Relaxed structures: P-3m1 Hf2N2S(0001) on Fm-3m MgS(100)

6 cells of Hf2N2S(0001) on 5 of MgS(100), with [11-20] along [011]; the film is strained by +2.6% and −1.3% in the plane and −0.3% along its normal. The learned potential PET-MAD placed the film on the substrate, for up to three pairs of terminations. DFT then relaxed up to 6 Å on each side of the interface, with the rest of the substrate held and the rest of the film rigid, and the same atoms of each slab alone.

The interface (48 Hf, 35 Mg, 48 N and 59 S atoms), relaxed in r2SCAN+rVV10:
190
Lattice="3.6629 0 0 0 18.3148 0 0 0 56" pbc="T T F"
S 1.83 1.828 7.059
S 1.83 5.491 7.059
S 1.83 9.153 7.059
S 1.83 12.817 7.059
S 1.83 16.479 7.059
Mg 3.66 -0.001 7.242
Mg 3.66 3.662 7.242
Mg 3.66 7.325 7.242
Mg 3.66 10.988 7.242
Mg 3.66 14.651 7.242
Mg 1.831 1.831 9.67
Mg 1.831 5.494 9.67
Mg 1.831 9.156 9.67
Mg 1.831 12.819 9.67
Mg 1.831 16.482 9.67
S 3.662 3.66 9.75
S 3.662 7.323 9.75
S 3.662 10.986 9.75
S 3.662 14.649 9.75
S 3.662 18.312 9.75
Mg 0 0 12.314
S 1.831 1.832 12.314
Mg 0 3.663 12.314
S 1.831 5.494 12.314
Mg 0 7.326 12.314
S 1.831 9.157 12.314
Mg 0 10.989 12.314
S 1.831 12.82 12.314
Mg 0 14.652 12.314
S 1.831 16.483 12.314
S 0 0 14.904
Mg 1.831 1.832 14.904
S 0 3.663 14.904
Mg 1.831 5.494 14.904
S 0 7.326 14.904
Mg 1.831 9.157 14.904
S 0 10.989 14.904
Mg 1.831 12.82 14.904
S 0 14.652 14.904
Mg 1.831 16.483 14.904
Mg 0 0 17.494
S 1.831 1.832 17.494
Mg 0 3.663 17.494
S 1.831 5.494 17.494
Mg 0 7.326 17.494
S 1.831 9.157 17.494
Mg 0 10.989 17.494
S 1.831 12.82 17.494
Mg 0 14.652 17.494
S 1.831 16.483 17.494
Mg 1.798 12.799 20.049
Mg 1.842 1.855 20.099
S 3.64 3.724 20.12
Mg 1.801 5.525 20.089
S 3.649 7.369 20.077
Mg 1.823 9.177 20.055
S 3.629 10.985 20.073
S 0.01 14.611 20.088
Mg 1.884 16.448 20.093
S 0.055 18.271 20.075
S 1.897 1.811 22.575
Mg 0.108 18.242 22.637
S 1.681 5.67 22.715
Mg 3.472 7.393 22.666
S 1.875 9.225 22.688
Mg 0.048 10.927 22.703
S 1.658 12.74 22.666
Mg 3.523 14.461 22.708
S 2.037 16.39 22.708
Mg 0.225 3.644 22.797
N 3.014 7.454 24.898
N 0.551 10.752 24.907
N 2.969 13.958 24.935
N 0.668 4.237 25.049
N 0.669 16.988 25.147
Hf 1.061 6.374 25.327
N 2.647 1.425 25.364
Hf 2.587 9.575 25.376
Hf 0.996 12.81 25.369
Hf 2.578 15.95 25.468
Hf 2.567 3.403 25.789
Hf 0.77 0.536 25.91
S 0.872 8.601 27.295
S 2.56 11.671 27.327
S 2.575 5.549 27.411
S 0.938 14.733 27.398
S 0.775 2.545 27.627
S 2.627 17.737 27.587
Hf 2.634 7.585 29.314
Hf 0.822 10.63 29.29
Hf 2.635 13.666 29.308
Hf 2.634 1.463 29.399
Hf 0.81 4.536 29.37
Hf 0.817 16.702 29.37
N 2.651 9.635 29.738
N 0.804 0.462 29.812
N 2.637 3.547 29.806
N 0.801 6.604 29.76
N 0.803 12.675 29.753
N 2.655 15.71 29.794
N 2.641 1.439 31.497
N 0.809 4.491 31.497
N 2.641 7.543 31.497
N 0.809 10.596 31.497
N 2.641 13.648 31.497
N 0.809 16.701 31.497
Hf 0.81 0.447 31.935
Hf 2.642 3.5 31.935
Hf 0.81 6.552 31.935
Hf 2.642 9.605 31.935
Hf 0.81 12.657 31.935
Hf 2.642 15.71 31.935
S 0.81 2.477 33.825
S 2.642 5.529 33.825
S 0.81 8.582 33.825
S 2.642 11.634 33.825
S 0.81 14.687 33.825
S 2.642 17.739 33.825
Hf 2.641 1.458 35.717
Hf 0.809 4.51 35.717
Hf 2.641 7.562 35.717
Hf 0.809 10.615 35.717
Hf 2.641 13.667 35.717
Hf 0.809 16.72 35.717
N 0.81 0.466 36.155
N 2.642 3.518 36.155
N 0.81 6.571 36.155
N 2.642 9.623 36.155
N 0.81 12.675 36.155
N 2.642 15.728 36.155
N 2.641 1.439 37.872
N 0.809 4.491 37.872
N 2.641 7.543 37.872
N 0.809 10.596 37.872
N 2.641 13.648 37.872
N 0.809 16.701 37.872
Hf 0.81 0.447 38.31
Hf 2.642 3.5 38.31
Hf 0.81 6.552 38.31
Hf 2.642 9.605 38.31
Hf 0.81 12.657 38.31
Hf 2.642 15.71 38.31
S 0.81 2.477 40.199
S 2.642 5.529 40.199
S 0.81 8.582 40.199
S 2.642 11.634 40.199
S 0.81 14.687 40.199
S 2.642 17.739 40.199
Hf 2.641 1.458 42.092
Hf 0.809 4.51 42.092
Hf 2.641 7.562 42.092
Hf 0.809 10.615 42.092
Hf 2.641 13.667 42.092
Hf 0.809 16.72 42.092
N 0.81 0.466 42.53
N 2.642 3.518 42.53
N 0.81 6.571 42.53
N 2.642 9.623 42.53
N 0.81 12.675 42.53
N 2.642 15.728 42.53
N 2.641 1.439 44.247
N 0.809 4.491 44.247
N 2.641 7.543 44.247
N 0.809 10.596 44.247
N 2.641 13.648 44.247
N 0.809 16.701 44.247
Hf 0.808 0.445 44.688
Hf 2.64 3.498 44.688
Hf 0.808 6.55 44.688
Hf 2.64 9.603 44.688
Hf 0.808 12.655 44.688
Hf 2.64 15.708 44.688
S 0.818 2.451 46.568
S 2.649 5.503 46.568
S 0.818 8.556 46.568
S 2.649 11.608 46.568
S 0.818 14.66 46.568
S 2.649 17.713 46.568
Hf 2.641 1.415 48.46
Hf 0.809 4.467 48.46
Hf 2.641 7.52 48.46
Hf 0.809 10.572 48.46
Hf 2.641 13.625 48.46
Hf 0.809 16.677 48.46
N 0.811 0.412 48.982
N 2.643 3.465 48.982
N 0.811 6.517 48.982
N 2.643 9.57 48.982
N 0.811 12.622 48.982
N 2.643 15.675 48.982

The strained slab of P-3m1 Hf2N2S(0001) alone (48 Hf, 48 N and 24 S atoms), relaxed in r2SCAN+rVV10:
120
Lattice="3.6629 0 0 0 18.3148 0 0 0 38.4" pbc="T T F"
N 2.638 1.494 7.237
N 0.807 4.546 7.237
N 2.639 7.599 7.237
N 0.807 10.651 7.237
N 2.639 13.704 7.237
N 0.807 16.756 7.237
Hf 0.808 0.49 7.755
Hf 2.638 3.542 7.755
Hf 0.807 6.595 7.755
Hf 2.639 9.647 7.755
Hf 0.808 12.7 7.755
Hf 2.64 15.752 7.755
S 0.807 2.505 9.633
S 2.639 5.558 9.633
S 0.806 8.61 9.633
S 2.637 11.663 9.633
S 0.806 14.715 9.633
S 2.637 17.767 9.633
Hf 2.638 1.458 11.53
Hf 0.806 4.511 11.53
Hf 2.638 7.563 11.53
Hf 0.806 10.616 11.53
Hf 2.638 13.668 11.53
Hf 0.806 16.721 11.53
N 0.806 0.466 11.964
N 2.638 3.518 11.964
N 0.806 6.57 11.964
N 2.638 9.623 11.964
N 0.806 12.675 11.964
N 2.638 15.728 11.964
N 2.637 1.43 13.68
N 0.806 4.482 13.68
N 2.637 7.535 13.68
N 0.806 10.587 13.68
N 2.637 13.64 13.68
N 0.806 16.692 13.68
Hf 0.807 0.439 14.118
Hf 2.638 3.491 14.118
Hf 0.807 6.544 14.118
Hf 2.638 9.596 14.118
Hf 0.807 12.649 14.118
Hf 2.638 15.701 14.118
S 0.807 2.468 16.008
S 2.639 5.521 16.008
S 0.807 8.573 16.008
S 2.639 11.626 16.008
S 0.807 14.678 16.008
S 2.639 17.731 16.008
Hf 2.638 1.449 17.9
Hf 0.806 4.501 17.9
Hf 2.638 7.554 17.9
Hf 0.806 10.606 17.9
Hf 2.638 13.659 17.9
Hf 0.806 16.711 17.9
N 0.807 0.457 18.338
N 2.639 3.51 18.338
N 0.807 6.562 18.338
N 2.639 9.614 18.338
N 0.807 12.667 18.338
N 2.639 15.719 18.338
N 2.637 1.43 20.055
N 0.806 4.482 20.055
N 2.637 7.535 20.055
N 0.806 10.587 20.055
N 2.637 13.64 20.055
N 0.806 16.692 20.055
Hf 0.807 0.439 20.493
Hf 2.638 3.491 20.493
Hf 0.807 6.544 20.493
Hf 2.638 9.596 20.493
Hf 0.807 12.649 20.493
Hf 2.638 15.701 20.493
S 0.807 2.468 22.383
S 2.639 5.521 22.383
S 0.807 8.573 22.383
S 2.639 11.626 22.383
S 0.807 14.678 22.383
S 2.639 17.731 22.383
Hf 2.638 1.449 24.275
Hf 0.806 4.501 24.275
Hf 2.638 7.554 24.275
Hf 0.806 10.606 24.275
Hf 2.638 13.659 24.275
Hf 0.806 16.711 24.275
N 0.807 0.457 24.713
N 2.639 3.51 24.713
N 0.807 6.562 24.713
N 2.639 9.614 24.713
N 0.807 12.667 24.713
N 2.639 15.719 24.713
N 2.637 1.43 26.43
N 0.806 4.482 26.43
N 2.637 7.535 26.43
N 0.806 10.587 26.43
N 2.637 13.64 26.43
N 0.806 16.692 26.43
Hf 0.805 0.437 26.871
Hf 2.637 3.489 26.871
Hf 0.805 6.542 26.871
Hf 2.637 9.594 26.871
Hf 0.805 12.647 26.871
Hf 2.637 15.699 26.871
S 0.815 2.442 28.752
S 2.646 5.494 28.752
S 0.815 8.547 28.752
S 2.646 11.599 28.752
S 0.815 14.652 28.752
S 2.646 17.704 28.752
Hf 2.638 1.406 30.643
Hf 0.806 4.458 30.643
Hf 2.638 7.511 30.643
Hf 0.806 10.563 30.643
Hf 2.638 13.616 30.643
Hf 0.806 16.668 30.643
N 0.808 0.404 31.165
N 2.64 3.456 31.165
N 0.808 6.508 31.165
N 2.64 9.561 31.165
N 0.808 12.613 31.165
N 2.64 15.666 31.165
